Relaxed structures: Pmc21 AlInN2(100) [wurtzite (11-20)] on Fddd Ag2SeO4(001)

2 cells of AlInN2(100) on 2 of Ag2SeO4(001), with [010] along [100]; the film is strained by +3.4% and −3.2% in the plane and −0.1% along its normal. The learned potential PET-MAD placed the film on the substrate, for up to three pairs of terminations. DFT then relaxed up to 6 Å on each side of the interface, with the rest of the substrate held and the rest of the film rigid, and the same atoms of each slab alone.

The interface (28 Ag, 24 Al, 24 In, 48 N, 56 O and 14 Se atoms), relaxed in r2SCAN+rVV10:
194
Lattice="5.9573 0 0 0 10.3902 0 0 0 53.76" pbc="T T F"
O 0.94 1.032 6.548
O 2.039 4.182 6.545
O 3.918 6.227 6.548
O 5.018 9.377 6.545
Se 0 0.008 7.444
Se 2.978 5.203 7.444
Ag 2.904 1.873 7.541
Ag 0.074 3.35 7.537
Ag 5.883 7.068 7.541
Ag 3.053 8.545 7.537
O 4.977 0.986 8.389
O 3.958 4.221 8.385
O 1.998 6.181 8.389
O 0.979 9.416 8.385
O 2.433 1.611 9.872
O 0.542 3.586 9.873
O 5.412 6.806 9.872
O 3.52 8.781 9.873
Ag 4.515 0.735 10.735
Ag 4.418 4.465 10.732
Ag 1.536 5.93 10.735
Ag 1.439 9.66 10.732
Se 1.488 2.599 10.811
Se 4.467 7.794 10.811
O 0.554 1.604 11.753
O 2.425 3.591 11.753
O 3.532 6.799 11.753
O 5.404 8.786 11.753
O 3.914 0.993 13.072
O 5.022 4.202 13.072
O 0.936 6.188 13.072
O 2.043 9.397 13.072
Se 2.979 0 14.028
Ag 0 1.893 14.028
Ag 2.979 3.302 14.028
Se 0 5.195 14.028
Ag 2.979 7.089 14.028
Ag 0 8.497 14.028
O 2.043 0.993 14.984
O 0.936 4.202 14.984
O 5.022 6.188 14.984
O 3.914 9.397 14.984
O 5.404 1.604 16.303
O 3.532 3.591 16.303
O 2.425 6.799 16.303
O 0.554 8.786 16.303
Ag 1.489 0.704 17.259
Se 4.468 2.598 17.259
Ag 1.489 4.491 17.259
Ag 4.468 5.899 17.259
Se 1.489 7.793 17.259
Ag 4.468 9.686 17.259
O 3.532 1.604 18.215
O 5.404 3.591 18.215
O 0.554 6.799 18.215
O 2.425 8.786 18.215
O 0.936 0.993 19.534
O 2.043 4.202 19.534
O 3.914 6.188 19.534
O 5.022 9.397 19.534
Se 0 0 20.49
Ag 2.979 1.893 20.49
Ag 0 3.302 20.49
Se 2.979 5.195 20.49
Ag 0 7.089 20.49
Ag 2.979 8.497 20.49
O 5.022 0.993 21.447
O 3.914 4.202 21.447
O 2.043 6.188 21.447
O 0.936 9.397 21.447
O 2.425 1.604 22.765
O 0.554 3.591 22.765
O 5.404 6.799 22.765
O 3.532 8.786 22.765
Ag 4.445 1.393 23.692
Se 1.488 2.611 23.721
Ag 1.578 5.949 23.702
Se 4.551 7.862 23.688
Ag 4.474 4.512 23.787
Ag 1.906 9.73 24.185
O 5.598 8.805 24.526
O 0.486 1.637 24.601
O 2.492 3.519 24.66
O 3.658 6.932 24.747
O 5.675 4.096 26.001
O 1.629 5.869 26.031
Ag 4.733 10.343 26.076
O 0.963 9.989 26.288
O 2.902 1.069 26.438
Se 0.82 4.816 26.974
Ag 3.46 6.868 26.991
Ag 4.412 2.617 27.103
Ag 5.833 8.192 27.466
Se 1.858 0.311 27.589
O 1.761 3.725 27.814
O 0.093 5.84 28.103
O 2.123 9.093 28.164
O 0.415 1.052 28.292
N 2.96 1.102 29.075
N 4.482 3.691 29.195
N 3.187 6.476 29.192
N 4.752 9.022 29.237
Al 4.894 0.436 29.316
Al 2.787 3.028 29.286
Al 4.735 5.502 29.38
Al 3.078 8.288 29.463
In 1.909 5.655 30.73
In 5.727 3.057 30.803
In 5.849 8.197 30.845
In 1.826 0.449 30.87
N 1.911 3.451 30.883
N 5.722 6.021 30.93
N 5.655 0.906 30.971
N 2.008 8.685 30.982
Al 4.75 0.381 32.547
N 3.014 1.122 32.499
Al 2.868 2.992 32.518
N 4.603 3.714 32.513
Al 4.769 5.574 32.539
N 3.02 6.284 32.485
N 4.638 8.898 32.502
Al 2.906 8.153 32.56
In 1.866 0.399 34.161
N 5.682 0.86 34.16
In 5.777 3.028 34.159
N 1.965 3.426 34.16
In 1.866 5.594 34.161
N 5.682 6.055 34.16
In 5.777 8.223 34.159
N 1.965 8.621 34.16
Al 4.765 0.389 35.803
N 3.018 1.097 35.803
Al 2.875 2.962 35.803
N 4.607 3.719 35.802
Al 4.765 5.584 35.803
N 3.018 6.293 35.803
Al 2.875 8.157 35.803
N 4.607 8.915 35.802
In 1.866 0.399 37.446
N 5.682 0.86 37.446
In 5.777 3.028 37.445
N 1.965 3.426 37.445
In 1.866 5.594 37.446
N 5.682 6.055 37.446
In 5.777 8.223 37.445
N 1.965 8.621 37.445
Al 4.765 0.389 39.088
N 3.018 1.097 39.089
Al 2.875 2.962 39.088
N 4.607 3.719 39.088
Al 4.765 5.584 39.088
N 3.018 6.293 39.089
Al 2.875 8.157 39.088
N 4.607 8.915 39.088
In 1.866 0.399 40.732
N 5.682 0.86 40.731
In 5.777 3.028 40.73
N 1.965 3.426 40.73
In 1.866 5.594 40.732
N 5.682 6.055 40.731
In 5.777 8.223 40.73
N 1.965 8.621 40.73
Al 4.765 0.389 42.374
N 3.018 1.097 42.374
Al 2.875 2.962 42.374
N 4.607 3.719 42.373
Al 4.765 5.584 42.374
N 3.018 6.293 42.374
Al 2.875 8.157 42.374
N 4.607 8.915 42.373
In 1.865 0.418 44.015
N 5.675 0.85 44.003
In 5.77 3.025 44.006
N 1.961 3.44 44
In 1.865 5.614 44.015
N 5.675 6.045 44.003
In 5.77 8.22 44.006
N 1.961 8.635 44
Al 4.778 0.399 45.668
N 3.042 1.132 45.685
Al 2.86 2.995 45.665
N 4.593 3.73 45.682
Al 4.778 5.594 45.668
N 3.042 6.327 45.685
Al 2.86 8.191 45.665
N 4.593 8.925 45.682
In 1.783 0.367 47.199
N 5.714 0.892 47.22
In 5.853 2.963 47.194
N 1.919 3.493 47.213
In 1.783 5.562 47.199
N 5.714 6.087 47.22
In 5.853 8.158 47.194
N 1.919 8.688 47.213

The strained slab of Pmc21 AlInN2(100) [wurtzite (11-20)] alone (24 Al, 24 In and 48 N atoms), relaxed in r2SCAN+rVV10:
96
Lattice="5.9573 0 0 0 10.3902 0 0 0 32" pbc="T T F"
N 3.01 1.165 6.984
N 4.648 3.763 6.984
N 3.01 6.36 6.984
N 4.648 8.958 6.984
Al 4.549 0.31 7.307
Al 3.109 2.908 7.305
Al 4.549 5.505 7.307
Al 3.109 8.103 7.305
In 1.839 0.435 8.578
In 5.819 3.033 8.577
In 1.839 5.63 8.579
In 5.819 8.229 8.577
N 5.679 0.87 8.699
N 1.979 3.466 8.699
N 5.679 6.065 8.699
N 1.979 8.661 8.699
Al 4.76 0.376 10.334
N 3.018 1.097 10.287
Al 2.899 2.966 10.331
N 4.638 3.701 10.283
Al 4.76 5.572 10.334
N 3.018 6.292 10.287
Al 2.899 8.161 10.331
N 4.638 8.896 10.283
In 1.873 0.395 11.944
N 5.69 0.855 11.943
In 5.784 3.023 11.943
N 1.973 3.421 11.943
In 1.873 5.59 11.944
N 5.69 6.05 11.943
In 5.784 8.218 11.943
N 1.973 8.616 11.943
Al 4.772 0.384 13.586
N 3.026 1.093 13.587
Al 2.883 2.957 13.586
N 4.615 3.715 13.586
Al 4.772 5.579 13.586
N 3.026 6.288 13.587
Al 2.883 8.152 13.586
N 4.615 8.91 13.586
In 1.873 0.395 15.23
N 5.69 0.855 15.229
In 5.784 3.023 15.228
N 1.973 3.421 15.228
In 1.873 5.59 15.23
N 5.69 6.05 15.229
In 5.784 8.218 15.228
N 1.973 8.616 15.228
Al 4.772 0.384 16.872
N 3.026 1.093 16.872
Al 2.883 2.957 16.872
N 4.615 3.715 16.871
Al 4.772 5.579 16.872
N 3.026 6.288 16.872
Al 2.883 8.152 16.872
N 4.615 8.91 16.871
In 1.873 0.395 18.515
N 5.69 0.855 18.515
In 5.784 3.023 18.514
N 1.973 3.421 18.514
In 1.873 5.59 18.515
N 5.69 6.05 18.515
In 5.784 8.218 18.514
N 1.973 8.616 18.514
Al 4.772 0.384 20.157
N 3.026 1.093 20.158
Al 2.883 2.957 20.157
N 4.615 3.715 20.157
Al 4.772 5.579 20.157
N 3.026 6.288 20.158
Al 2.883 8.152 20.157
N 4.615 8.91 20.157
In 1.873 0.414 21.798
N 5.683 0.846 21.787
In 5.777 3.02 21.789
N 1.969 3.436 21.784
In 1.873 5.609 21.798
N 5.683 6.041 21.787
In 5.777 8.215 21.789
N 1.969 8.631 21.784
Al 2.867 2.991 23.449
Al 2.867 8.186 23.449
Al 4.785 0.394 23.451
N 3.05 1.127 23.469
N 4.601 3.725 23.466
Al 4.785 5.589 23.451
N 3.05 6.322 23.469
N 4.601 8.921 23.466
In 1.791 0.362 24.983
N 5.722 0.887 25.003
In 5.861 2.958 24.977
N 1.927 3.488 24.997
In 1.791 5.557 24.983
N 5.722 6.083 25.003
In 5.861 8.153 24.977
N 1.927 8.683 24.997

The interface (28 Ag, 24 Al, 24 In, 48 N, 56 O and 14 Se atoms), relaxed in r2SCAN+rVV10:
194
Lattice="5.9573 0 0 0 10.3902 0 0 0 56" pbc="T T F"
O 0.94 1.032 7.277
O 2.039 4.182 7.274
O 3.918 6.227 7.277
O 5.018 9.377 7.274
Se 0 0.008 8.173
Se 2.978 5.203 8.173
Ag 2.904 1.873 8.271
Ag 0.074 3.35 8.267
Ag 5.883 7.068 8.271
Ag 3.053 8.545 8.267
O 4.977 0.986 9.118
O 3.958 4.221 9.115
O 1.998 6.181 9.118
O 0.979 9.416 9.115
O 2.433 1.611 10.601
O 0.542 3.586 10.603
O 5.412 6.806 10.601
O 3.52 8.781 10.603
Ag 4.515 0.735 11.464
Se 1.488 2.599 11.54
Ag 4.418 4.465 11.461
Ag 1.536 5.93 11.464
Se 4.467 7.794 11.54
Ag 1.439 9.66 11.461
O 0.554 1.604 12.483
O 2.425 3.591 12.483
O 3.532 6.799 12.483
O 5.404 8.786 12.483
O 3.914 0.993 13.802
O 5.022 4.202 13.802
O 0.936 6.188 13.802
O 2.043 9.397 13.802
Se 2.979 0 14.758
Ag 0 1.893 14.758
Ag 2.979 3.302 14.758
Se 0 5.195 14.758
Ag 2.979 7.089 14.758
Ag 0 8.497 14.758
O 2.043 0.993 15.714
O 0.936 4.202 15.714
O 5.022 6.188 15.714
O 3.914 9.397 15.714
O 5.404 1.604 17.033
O 3.532 3.591 17.033
O 2.425 6.799 17.033
O 0.554 8.786 17.033
Ag 1.489 0.704 17.989
Se 4.468 2.598 17.989
Ag 1.489 4.491 17.989
Ag 4.468 5.899 17.989
Se 1.489 7.793 17.989
Ag 4.468 9.686 17.989
O 3.532 1.604 18.945
O 5.404 3.591 18.945
O 0.554 6.799 18.945
O 2.425 8.786 18.945
O 0.936 0.993 20.264
O 2.043 4.202 20.264
O 3.914 6.188 20.264
O 5.022 9.397 20.264
Se 0 0 21.22
Ag 2.979 1.893 21.22
Ag 0 3.302 21.22
Se 2.979 5.195 21.22
Ag 0 7.089 21.22
Ag 2.979 8.497 21.22
O 5.022 0.993 22.176
O 3.914 4.202 22.176
O 2.043 6.188 22.176
O 0.936 9.397 22.176
O 2.425 1.604 23.495
O 0.554 3.591 23.495
O 5.404 6.799 23.495
O 3.532 8.786 23.495
Se 1.449 2.566 24.433
Ag 4.303 4.574 24.37
Ag 4.371 0.672 24.502
Ag 1.507 6.099 24.477
Se 4.483 7.812 24.459
Ag 1.532 9.559 24.506
O 0.487 1.543 25.33
O 2.396 3.485 25.437
O 3.554 6.844 25.41
O 5.415 8.81 25.376
O 5.327 4.247 26.413
O 1.681 5.84 26.929
O 1.632 9.43 26.902
O 3.621 0.931 27.01
Se 0.481 4.833 27.482
Ag 5.748 1.62 27.629
Ag 3.408 3.334 27.652
Se 2.653 10.273 27.871
O 1.182 3.529 28.227
O 5.566 5.817 28.515
O 3.629 9.15 28.603
Ag 0.72 8.092 28.747
Ag 2.937 6.06 28.828
O 1.701 0.837 28.874
In 0.178 0.601 30.599
In 3.903 3.005 30.648
In 5.835 5.694 30.706
N 3.81 6.4 30.732
In 3.987 8.557 30.656
N 0.137 8.857 30.709
N 4.043 0.923 30.804
N 5.879 3.622 30.877
N 2.73 3.887 32.198
Al 2.886 5.758 32.244
N 1.147 6.463 32.23
Al 2.995 0.535 32.328
N 1.278 1.286 32.265
Al 0.998 3.135 32.301
Al 1.038 8.327 32.273
N 2.761 9.072 32.292
In 0.051 0.568 33.889
In 3.93 3.19 33.879
In 0.026 5.747 33.915
N 3.826 6.173 33.907
In 3.947 8.344 33.918
N 0.131 8.779 33.927
N 3.874 1.012 33.964
N 0.123 3.582 33.968
Al 2.939 0.529 35.558
N 1.192 1.237 35.559
Al 1.05 3.102 35.558
N 2.781 3.859 35.557
Al 2.939 5.724 35.558
N 1.192 6.432 35.559
Al 1.05 8.297 35.558
N 2.781 9.054 35.557
In 0.04 0.539 37.201
N 3.856 1 37.201
In 3.951 3.168 37.2
N 0.139 3.565 37.2
In 0.04 5.734 37.201
N 3.856 6.195 37.201
In 3.951 8.363 37.2
N 0.139 8.76 37.2
Al 2.939 0.529 38.843
N 1.192 1.237 38.844
Al 1.05 3.102 38.843
N 2.781 3.859 38.843
Al 2.939 5.724 38.843
N 1.192 6.432 38.844
Al 1.05 8.297 38.843
N 2.781 9.054 38.843
In 0.04 0.539 40.487
N 3.856 1 40.486
In 3.951 3.168 40.485
N 0.139 3.565 40.486
In 0.04 5.734 40.487
N 3.856 6.195 40.486
In 3.951 8.363 40.485
N 0.139 8.76 40.486
Al 2.939 0.529 42.129
N 1.192 1.237 42.13
Al 1.05 3.102 42.129
N 2.781 3.859 42.129
Al 2.939 5.724 42.129
N 1.192 6.432 42.13
Al 1.05 8.297 42.129
N 2.781 9.054 42.129
In 0.04 0.539 43.772
N 3.856 1 43.772
In 3.951 3.168 43.771
N 0.139 3.565 43.771
In 0.04 5.734 43.772
N 3.856 6.195 43.772
In 3.951 8.363 43.771
N 0.139 8.76 43.771
Al 2.928 0.522 45.377
N 1.181 1.241 45.428
Al 1.066 3.111 45.378
N 2.808 3.844 45.431
Al 2.928 5.717 45.377
N 1.181 6.436 45.428
Al 1.066 8.306 45.378
N 2.808 9.039 45.431
N 3.852 1.021 47.013
N 0.142 3.617 47.012
N 3.852 6.216 47.013
N 0.142 8.812 47.012
In 0.007 0.583 47.135
In 3.988 3.183 47.135
In 0.007 5.778 47.135
In 3.988 8.378 47.135
Al 2.716 0.464 48.393
Al 1.277 3.062 48.392
Al 2.716 5.659 48.393
Al 1.277 8.257 48.392
N 1.18 1.322 48.717
N 2.813 3.919 48.718
N 1.18 6.517 48.717
N 2.813 9.114 48.718

The strained slab of Pmc21 AlInN2(100) [wurtzite (11-20)] alone (24 Al, 24 In and 48 N atoms), relaxed in r2SCAN+rVV10:
96
Lattice="5.9573 0 0 0 10.3902 0 0 0 32" pbc="T T F"
In 5.949 0.5 6.998
N 3.92 1.018 7
In 4.032 3.097 7.001
N 0.103 3.616 7.002
In 5.949 5.695 6.998
N 3.92 6.213 7
In 4.032 8.292 7.001
N 0.103 8.811 7.002
Al 2.974 0.528 8.545
N 1.241 1.263 8.528
Al 1.049 3.124 8.546
N 2.782 3.862 8.529
Al 2.974 5.723 8.545
N 1.241 6.458 8.528
Al 1.049 8.319 8.546
N 2.782 9.057 8.529
In 0.061 0.546 10.191
N 3.87 0.977 10.219
In 3.962 3.152 10.196
N 0.155 3.567 10.222
In 0.061 5.742 10.191
N 3.87 6.172 10.219
In 3.962 8.347 10.196
N 0.155 8.762 10.222
Al 2.96 0.517 11.842
N 1.213 1.225 11.842
Al 1.07 3.09 11.842
N 2.802 3.847 11.841
Al 2.96 5.712 11.842
N 1.213 6.42 11.842
Al 1.07 8.285 11.842
N 2.802 9.043 11.841
In 0.061 0.527 13.485
N 3.877 0.988 13.485
In 3.971 3.156 13.484
N 0.16 3.554 13.484
In 0.061 5.722 13.485
N 3.877 6.183 13.485
In 3.971 8.351 13.484
N 0.16 8.749 13.484
Al 2.96 0.517 15.127
N 1.213 1.225 15.128
Al 1.07 3.09 15.127
N 2.802 3.847 15.127
Al 2.96 5.712 15.127
N 1.213 6.42 15.128
Al 1.07 8.285 15.127
N 2.802 9.043 15.127
In 0.061 0.527 16.771
N 3.877 0.988 16.77
In 3.971 3.156 16.769
N 0.16 3.554 16.77
In 0.061 5.722 16.771
N 3.877 6.183 16.77
In 3.971 8.351 16.769
N 0.16 8.749 16.77
Al 2.96 0.517 18.413
N 1.213 1.225 18.413
Al 1.07 3.09 18.413
N 2.802 3.847 18.412
Al 2.96 5.712 18.413
N 1.213 6.42 18.413
Al 1.07 8.285 18.413
N 2.802 9.043 18.412
In 0.061 0.527 20.056
N 3.877 0.988 20.056
In 3.971 3.156 20.055
N 0.16 3.554 20.055
In 0.061 5.722 20.056
N 3.877 6.183 20.056
In 3.971 8.351 20.055
N 0.16 8.749 20.055
Al 2.949 0.51 21.661
N 1.202 1.229 21.712
Al 1.087 3.099 21.662
N 2.829 3.832 21.715
Al 2.949 5.705 21.661
N 1.202 6.424 21.712
Al 1.087 8.294 21.662
N 2.829 9.027 21.715
N 3.873 1.009 23.297
N 0.163 3.605 23.296
N 3.873 6.204 23.297
N 0.163 8.8 23.296
In 0.027 0.571 23.419
In 4.009 3.171 23.419
In 0.027 5.766 23.419
In 4.009 8.366 23.419
Al 2.737 0.452 24.677
Al 1.298 3.05 24.676
Al 2.737 5.647 24.677
Al 1.298 8.245 24.676
N 1.201 1.31 25.001
N 2.834 3.907 25.002
N 1.201 6.505 25.001
N 2.834 9.102 25.002
